Relaxed surfaces of AlGaF6 (R-3)

Miller indices refer to the conventional cell with roughly a = 5.0 Å, c = 12.7 Å. A slab's termination, or an adsorbate's site, needn't be the most stable one. Unless it was free, the lattice is the bulk crystal's, which may come from another functional.

A (10-10) slab (6 Al, 36 F and 6 Ga atoms), relaxed in r2SCAN:
48
Lattice="4.9036 0 0 0 12.7916 0 0 0 21.5717" pbc="T T F"
F 4.335 11.237 6.048
F 0.489 4.695 6.056
F 1.902 0.909 7.315
F 3.381 3.182 7.383
F 3.063 7.506 7.359
F 1.579 9.597 7.442
Al 4.764 4.177 7.457
Ga 0.112 10.637 7.488
F 0.934 3.217 8.381
F 3.906 9.642 8.519
Ga 2.419 1.965 8.608
F 4.364 5.389 8.6
Al 2.489 8.442 8.615
F 0.571 11.811 8.793
F 0.955 7.53 8.924
F 4.033 1.069 9.044
F 3.361 7.515 9.919
F 1.486 1.056 10.001
F 2.963 3.233 9.953
F 1.905 9.591 9.961
Ga 4.893 6.467 10.12
Al 0.023 0.05 10.215
F 1.495 5.329 10.279
F 3.466 11.779 10.376
F 3.889 5.276 11.196
F 0.957 11.727 11.292
Al 2.429 4.214 11.357
Ga 2.462 10.588 11.452
F 4.392 1.031 11.619
F 0.966 3.207 11.57
F 0.547 7.465 11.611
F 3.994 9.54 11.653
F 3.322 3.195 12.527
F 1.497 9.525 12.648
F 1.881 5.245 12.779
Ga 0.033 2.299 12.964
Al 4.867 8.613 12.957
F 2.991 11.666 12.972
F 3.449 7.414 13.052
F 1.518 1.047 13.191
Al 2.591 0.087 14.115
Ga 2.34 6.418 14.084
F 0.873 7.459 14.129
F 3.975 1.082 14.189
F 4.293 9.55 14.213
F 0.55 3.355 14.257
F 3.021 5.818 15.524
F 1.963 12.36 15.515

A (10-10) slab with CO added as an adsorbate (12 Al, 1 C, 72 F, 12 Ga and 1 O atoms), relaxed in r2SCAN with the first 48 atoms held:
98
Lattice="9.8071 0 0 0 12.7916 0 0 0 21.5717" pbc="T T F"
F 0.489 4.695 4.806
F 5.392 4.695 4.806
F 4.335 11.237 4.798
F 9.238 11.237 4.798
F 1.902 0.909 6.065
F 6.805 0.909 6.065
F 3.381 3.182 6.133
F 8.284 3.182 6.133
F 3.063 7.506 6.109
F 7.966 7.506 6.109
Al 4.764 4.177 6.207
Al 9.667 4.177 6.207
F 1.579 9.597 6.192
F 6.482 9.597 6.192
Ga 0.112 10.637 6.238
Ga 5.015 10.637 6.238
F 0.934 3.217 7.131
F 5.837 3.217 7.131
F 3.906 9.642 7.269
F 8.81 9.642 7.269
Ga 2.419 1.965 7.358
Ga 7.323 1.965 7.358
F 4.364 5.389 7.35
F 9.267 5.389 7.35
Al 2.489 8.442 7.365
Al 7.392 8.442 7.365
F 0.571 11.811 7.543
F 5.475 11.811 7.543
F 0.955 7.53 7.674
F 5.859 7.53 7.674
F 4.033 1.069 7.794
F 8.937 1.069 7.794
F 2.963 3.233 8.703
F 7.867 3.233 8.703
F 3.361 7.515 8.669
F 8.265 7.515 8.669
F 1.905 9.591 8.711
F 6.809 9.591 8.711
F 1.486 1.056 8.751
F 6.389 1.056 8.751
Ga 4.893 6.467 8.87
Ga 9.796 6.467 8.87
Al 0.023 0.05 8.965
Al 4.927 0.05 8.965
F 1.495 5.329 9.029
F 6.399 5.329 9.029
F 3.466 11.779 9.126
F 8.37 11.779 9.126
F 3.913 5.269 9.937
F 8.789 5.278 9.95
F 0.956 11.724 10.047
F 5.862 11.725 10.043
Al 2.434 4.237 10.132
Al 7.331 4.212 10.102
Ga 2.458 10.585 10.2
Ga 7.366 10.587 10.202
F 0.976 3.213 10.34
F 5.868 3.206 10.312
F 0.548 7.489 10.328
F 5.481 7.474 10.346
F 4.385 1.028 10.368
F 9.301 1.029 10.373
F 3.996 9.545 10.411
F 8.901 9.553 10.425
F 3.333 3.196 11.287
F 8.22 3.19 11.271
F 1.508 9.511 11.411
F 6.386 9.539 11.412
F 6.778 5.231 11.533
F 1.924 5.297 11.518
Ga 0.03 2.307 11.716
Ga 4.94 2.302 11.708
F 8.318 7.427 11.748
Al 4.869 8.591 11.685
Al 9.779 8.579 11.696
F 7.905 11.649 11.732
F 2.998 11.658 11.724
F 3.479 7.386 11.767
F 6.417 1.021 11.905
F 1.508 1.038 11.965
Ga 7.261 6.416 12.811
F 0.818 7.338 12.81
Al 2.602 0.086 12.862
Al 7.487 0.088 12.85
F 3.98 1.081 12.94
F 8.866 1.081 12.94
Ga 2.409 6.446 12.92
F 5.781 7.448 12.879
F 0.522 3.349 13.026
F 5.522 3.304 13.014
F 4.277 9.489 12.982
F 9.241 9.484 12.996
F 3.074 5.313 14.037
F 6.853 12.355 14.25
F 7.931 5.877 14.281
F 2.017 12.31 14.266
C 2.845 7.995 14.559
O 2.989 8.585 15.498

A (10-10) slab with CO added as an adsorbate (12 Al, 1 C, 72 F, 12 Ga and 1 O atoms), relaxed in r2SCAN with the first 48 atoms held:
98
Lattice="9.8071 0 0 0 12.7916 0 0 0 21.5717" pbc="T T F"
F 0.489 4.695 4.806
F 5.392 4.695 4.806
F 4.335 11.237 4.798
F 9.238 11.237 4.798
F 1.902 0.909 6.065
F 6.805 0.909 6.065
F 3.381 3.182 6.133
F 8.284 3.182 6.133
F 3.063 7.506 6.109
F 7.966 7.506 6.109
Al 4.764 4.177 6.207
Al 9.667 4.177 6.207
F 1.579 9.597 6.192
F 6.482 9.597 6.192
Ga 0.112 10.637 6.238
Ga 5.015 10.637 6.238
F 0.934 3.217 7.131
F 5.837 3.217 7.131
F 3.906 9.642 7.269
F 8.81 9.642 7.269
Ga 2.419 1.965 7.358
Ga 7.323 1.965 7.358
F 4.364 5.389 7.35
F 9.267 5.389 7.35
Al 2.489 8.442 7.365
Al 7.392 8.442 7.365
F 0.571 11.811 7.543
F 5.475 11.811 7.543
F 0.955 7.53 7.674
F 5.859 7.53 7.674
F 4.033 1.069 7.794
F 8.937 1.069 7.794
F 2.963 3.233 8.703
F 7.867 3.233 8.703
F 3.361 7.515 8.669
F 8.265 7.515 8.669
F 1.905 9.591 8.711
F 6.809 9.591 8.711
F 1.486 1.056 8.751
F 6.389 1.056 8.751
Ga 4.893 6.467 8.87
Ga 9.796 6.467 8.87
Al 0.023 0.05 8.965
Al 4.927 0.05 8.965
F 1.495 5.329 9.029
F 6.399 5.329 9.029
F 3.466 11.779 9.126
F 8.37 11.779 9.126
F 3.888 5.281 9.946
F 8.788 5.286 9.946
F 0.956 11.726 10.044
F 5.845 11.714 10.034
Al 2.44 4.201 10.114
Al 7.329 4.215 10.099
Ga 2.462 10.591 10.198
Ga 7.355 10.6 10.206
F 0.975 3.202 10.331
F 5.872 3.211 10.309
F 4.39 1.022 10.369
F 9.294 1.034 10.368
F 0.546 7.47 10.362
F 5.447 7.463 10.365
F 3.986 9.536 10.412
F 8.889 9.548 10.425
F 3.357 3.191 11.274
F 8.229 3.227 11.275
F 1.49 9.533 11.404
F 6.396 9.517 11.4
F 1.885 5.236 11.533
F 6.769 5.251 11.52
Ga 0.009 2.304 11.719
Ga 4.989 2.269 11.716
Al 4.865 8.609 11.708
Al 9.772 8.608 11.702
F 2.997 11.665 11.721
F 7.839 11.664 11.739
F 3.45 7.407 11.811
F 8.354 7.416 11.817
F 6.478 1.049 11.877
F 1.487 1.035 11.951
Al 2.597 0.098 12.849
Ga 2.341 6.407 12.834
Ga 7.237 6.404 12.828
F 3.965 1.1 12.938
F 8.793 1.172 12.945
F 0.878 7.459 12.877
F 5.778 7.456 12.886
Al 7.469 0.054 12.958
F 5.483 3.347 13.005
F 0.561 3.356 13.006
F 4.295 9.537 12.976
F 9.208 9.539 12.983
F 6.332 12.592 14.127
F 1.926 12.352 14.231
F 2.996 5.835 14.298
F 7.916 5.833 14.282
C 8.712 11.681 14.44
O 9.106 11.191 15.364

A (10-10) slab (12 Al, 72 F and 12 Ga atoms), relaxed in r2SCAN with the first 48 atoms held:
96
Lattice="9.8071 0 0 0 12.7916 0 0 0 21.5717" pbc="T T F"
F 0.489 4.695 4.806
F 5.392 4.695 4.806
F 4.335 11.237 4.798
F 9.238 11.237 4.798
F 1.902 0.909 6.065
F 6.805 0.909 6.065
F 3.381 3.182 6.133
F 8.284 3.182 6.133
F 3.063 7.506 6.109
F 7.966 7.506 6.109
Al 4.764 4.177 6.207
Al 9.667 4.177 6.207
F 1.579 9.597 6.192
F 6.482 9.597 6.192
Ga 0.112 10.637 6.238
Ga 5.015 10.637 6.238
F 0.934 3.217 7.131
F 5.837 3.217 7.131
F 3.906 9.642 7.269
F 8.81 9.642 7.269
Ga 2.419 1.965 7.358
Ga 7.323 1.965 7.358
F 4.364 5.389 7.35
F 9.267 5.389 7.35
Al 2.489 8.442 7.365
Al 7.392 8.442 7.365
F 0.571 11.811 7.543
F 5.475 11.811 7.543
F 0.955 7.53 7.674
F 5.859 7.53 7.674
F 4.033 1.069 7.794
F 8.937 1.069 7.794
F 2.963 3.233 8.703
F 7.867 3.233 8.703
F 3.361 7.515 8.669
F 8.265 7.515 8.669
F 1.905 9.591 8.711
F 6.809 9.591 8.711
F 1.486 1.056 8.751
F 6.389 1.056 8.751
Ga 4.893 6.467 8.87
Ga 9.796 6.467 8.87
Al 0.023 0.05 8.965
Al 4.927 0.05 8.965
F 1.495 5.329 9.029
F 6.399 5.329 9.029
F 3.466 11.779 9.126
F 8.37 11.779 9.126
F 3.89 5.275 9.946
F 8.793 5.276 9.946
F 0.957 11.727 10.043
F 5.86 11.727 10.043
Al 2.429 4.213 10.108
Al 7.332 4.213 10.108
Ga 2.463 10.587 10.203
Ga 7.367 10.588 10.203
F 0.967 3.207 10.322
F 5.87 3.206 10.322
F 4.391 1.031 10.369
F 9.295 1.031 10.369
F 0.545 7.464 10.363
F 5.447 7.462 10.364
F 3.993 9.538 10.407
F 8.897 9.539 10.407
F 3.322 3.193 11.278
F 8.226 3.194 11.278
F 1.497 9.524 11.399
F 6.401 9.523 11.397
F 1.883 5.247 11.53
F 6.786 5.245 11.53
Ga 0.032 2.297 11.716
Ga 4.935 2.297 11.715
Al 4.868 8.613 11.712
Al 9.771 8.612 11.71
F 2.991 11.664 11.723
F 7.895 11.665 11.723
F 3.452 7.414 11.818
F 8.356 7.412 11.813
F 1.516 1.043 11.944
F 6.42 1.043 11.942
Ga 2.341 6.413 12.842
Ga 7.244 6.414 12.84
Al 2.591 0.084 12.868
Al 7.494 0.085 12.867
F 3.973 1.08 12.939
F 8.876 1.082 12.94
F 0.877 7.458 12.885
F 5.781 7.459 12.884
F 0.552 3.354 13.006
F 5.454 3.353 13.007
F 4.301 9.555 12.967
F 9.201 9.551 12.967
F 3.017 5.806 14.281
F 7.92 5.805 14.278
F 1.964 12.357 14.269
F 6.867 12.358 14.268
